Relaxed structures from a DFT study of these cases:
- an inhibitor layer of trimethylamine (bound by NMe3 → C3H8N* + ½ H2) on bare Ru(0001)
- a full inhibitor layer of trimethylamine (bound by NMe3 → C3H8N* + ½ H2) on bare Ru(0001)

They can include metastable forms and reference structures, such as a clean host or a free molecule. Learned potentials proposed many of the starting structures, and made any amorphous part.

A slab (C12H32N4Ru100), relaxed in r2SCAN+rVV10 with the first 50 atoms held:
148
Lattice="13.485 0 0 -6.7425 11.6784 0 0 0 22.5" pbc="T T F"
Ru 0 1.557 6
Ru 2.697 1.557 6
Ru 5.394 1.557 6
Ru 8.091 1.557 6
Ru 10.788 1.557 6
Ru -1.349 3.893 6
Ru 1.348 3.893 6
Ru 4.045 3.893 6
Ru 6.742 3.893 6
Ru 9.439 3.893 6
Ru -2.697 6.229 6
Ru 0 6.229 6
Ru 2.697 6.229 6
Ru 5.394 6.229 6
Ru 8.091 6.229 6
Ru -4.046 8.564 6
Ru -1.349 8.564 6
Ru 1.348 8.564 6
Ru 4.045 8.564 6
Ru 6.742 8.564 6
Ru -5.394 10.9 6
Ru -2.697 10.9 6
Ru 0 10.9 6
Ru 2.697 10.9 6
Ru 5.394 10.9 6
Ru 1.348 0.779 8.126
Ru 4.045 0.779 8.126
Ru 6.742 0.779 8.126
Ru 9.439 0.779 8.126
Ru 12.136 0.779 8.126
Ru 0 3.114 8.126
Ru 2.697 3.114 8.126
Ru 5.394 3.114 8.126
Ru 8.091 3.114 8.126
Ru 10.788 3.114 8.126
Ru -1.349 5.45 8.126
Ru 1.348 5.45 8.126
Ru 4.045 5.45 8.126
Ru 6.742 5.45 8.126
Ru 9.439 5.45 8.126
Ru -2.697 7.786 8.126
Ru 0 7.786 8.126
Ru 2.697 7.786 8.126
Ru 5.394 7.786 8.126
Ru 8.091 7.786 8.126
Ru -4.046 10.121 8.126
Ru -1.349 10.121 8.126
Ru 1.348 10.121 8.126
Ru 4.045 10.121 8.126
Ru 6.742 10.121 8.126
Ru -0.014 1.556 10.239
Ru 5.392 1.557 10.236
Ru 8.098 1.566 10.239
Ru 10.783 1.558 10.24
Ru 4.044 3.883 10.239
Ru 6.75 3.888 10.237
Ru 9.441 3.89 10.249
Ru -2.693 6.226 10.242
Ru -4.057 8.567 10.245
Ru 6.739 8.56 10.243
Ru -5.394 10.886 10.246
Ru 5.392 10.906 10.245
Ru 2.702 1.565 10.26
Ru -1.353 3.89 10.256
Ru 1.352 3.887 10.253
Ru 0.001 6.234 10.255
Ru 2.696 6.234 10.256
Ru 5.396 6.242 10.258
Ru 8.099 6.235 10.253
Ru -1.334 8.567 10.259
Ru 1.35 8.559 10.262
Ru 4.05 8.561 10.25
Ru -2.697 10.892 10.251
Ru -0.005 10.896 10.257
Ru 2.702 10.902 10.256
Ru 4.051 0.735 12.284
Ru 1.33 0.796 12.297
Ru 6.736 0.795 12.307
Ru 10.83 3.114 12.289
Ru -0.029 3.159 12.292
Ru 5.341 3.177 12.33
Ru -1.312 5.432 12.289
Ru 9.451 5.416 12.344
Ru 1.317 5.477 12.292
Ru 4.059 5.456 12.322
Ru 6.757 5.47 12.273
Ru -2.705 7.818 12.309
Ru 0.027 7.787 12.313
Ru 2.706 7.8 12.31
Ru 5.395 7.772 12.294
Ru -1.347 10.127 12.306
Ru 1.344 10.077 12.293
Ru 4.03 10.094 12.287
Ru 6.739 10.096 12.339
Ru -4.01 10.157 12.289
Ru 9.451 0.759 12.351
Ru 12.206 0.777 12.354
Ru 2.69 3.112 12.358
Ru 8.068 3.06 12.35
Ru 8.162 7.763 12.369
C -0.159 0.419 14.145
C 7.726 1.9 14.129
C -4.139 7.402 14.136
H 0.937 0.752 14.199
H 6.842 1.156 14.175
C 4.535 3.987 14.155
H 4.301 5.106 14.237
H -3.054 7.778 14.204
N 8.925 1.101 14.499
N 3.269 3.286 14.499
N 9.402 5.963 14.5
H 4.512 10.583 14.539
N 6.607 10.654 14.498
H 4.239 1.415 14.612
H 10.136 2.802 14.632
H 7.306 5.863 14.647
H 2.173 5.051 14.842
H -2 5.945 14.809
H 1.119 10.981 14.789
H -4.813 10.512 14.885
H -0.584 1.023 14.964
H 7.424 2.562 14.96
H 5.283 3.879 14.96
H -4.582 7.986 14.954
C 9.884 1.923 15.236
C 3.559 2.036 15.21
C 8.191 5.574 15.229
C 5.361 10.256 15.156
C 2.368 4.097 15.337
C -2.913 5.665 15.342
H 5.325 9.172 15.263
C 1.824 11.617 15.332
H 10.79 1.352 15.428
H 2.635 1.487 15.385
H 8.188 4.497 15.386
C -5.763 10.328 15.396
H 1.421 3.569 15.459
H 10.609 4.601 15.565
H 2.715 11.037 15.562
H 7.658 9.277 15.676
H 5.281 10.739 16.144
H 4.044 2.259 16.172
H 9.445 2.255 16.191
H 8.154 6.092 16.199
H 8.1 0.283 16.266
H 2.828 4.279 16.319
H -2.975 6.236 16.28
H -5.821 10.946 16.304
